Relaxed structures: PoGa2Se4

In PoGa2Se4, every Se atom was replaced by S or Te. Each began in the structure of PoGa2Se4, and the atoms and the lattice relaxed within its symmetry.

PoGa2Se4 (I4/m), relaxed in r2SCAN+D3(BJ) (our DFT code):
{"group": "I4/m", "cell": {"a": 7.616, "c": 6.393}, "sites": [["Ga", "4d", 0, 0.5, 0.25], ["Po", "2a", 0, 0, 0], ["Se", "8h", 0.1634, 0.6756, 0.5]]}

PoGa2Se4 (I4/m), relaxed in LDA (CP2K):
{"group": "I4/m", "cell": {"a": 7.462, "c": 6.352}, "sites": [["Ga", "4d", 0, 0.5, 0.25], ["Po", "2a", 0, 0, 0], ["Se", "8h", 0.1614, 0.685, 0.5]]}

PoGa2S4 (I4/m), relaxed in PBEsol (our DFT code):
{"group": "I4/m", "cell": {"a": 7.331, "c": 6.123}, "sites": [["Ga", "4d", 0, 0.5, 0.25], ["Po", "2a", 0, 0, 0], ["S", "8h", 0.1641, 0.667, 0.5]]}

PoGa2S4 (I4/m), relaxed in r2SCAN+D3(BJ) (our DFT code):
{"group": "I4/m", "cell": {"a": 7.376, "c": 6.124}, "sites": [["Ga", "4d", 0, 0.5, 0.25], ["Po", "2a", 0, 0, 0], ["S", "8h", 0.1635, 0.664, 0.5]]}

PoGa2S4 (I4/m), relaxed in LDA (CP2K):
{"group": "I4/m", "cell": {"a": 7.228, "c": 6.08}, "sites": [["Ga", "4d", 0, 0.5, 0.25], ["Po", "2a", 0, 0, 0], ["S", "8h", 0.1604, 0.6737, 0.5]]}

PoGa2Te4 (I4/m), relaxed in PBEsol (our DFT code):
{"group": "I4/m", "cell": {"a": 7.962, "c": 6.807}, "sites": [["Ga", "4d", 0, 0.5, 0.25], ["Po", "2a", 0, 0, 0], ["Te", "8h", 0.1657, 0.694, 0.5]]}

PoGa2Te4 (I4/m), relaxed in r2SCAN+D3(BJ) (our DFT code):
{"group": "I4/m", "cell": {"a": 8.094, "c": 6.864}, "sites": [["Ga", "4d", 0, 0.5, 0.25], ["Po", "2a", 0, 0, 0], ["Te", "8h", 0.1658, 0.6851, 0.5]]}

PoGa2Te4 (I4/m), relaxed in LDA (CP2K):
{"group": "I4/m", "cell": {"a": 7.937, "c": 6.797}, "sites": [["Ga", "4d", 0, 0.5, 0.25], ["Po", "2a", 0, 0, 0], ["Te", "8h", 0.1638, 0.6942, 0.5]]}
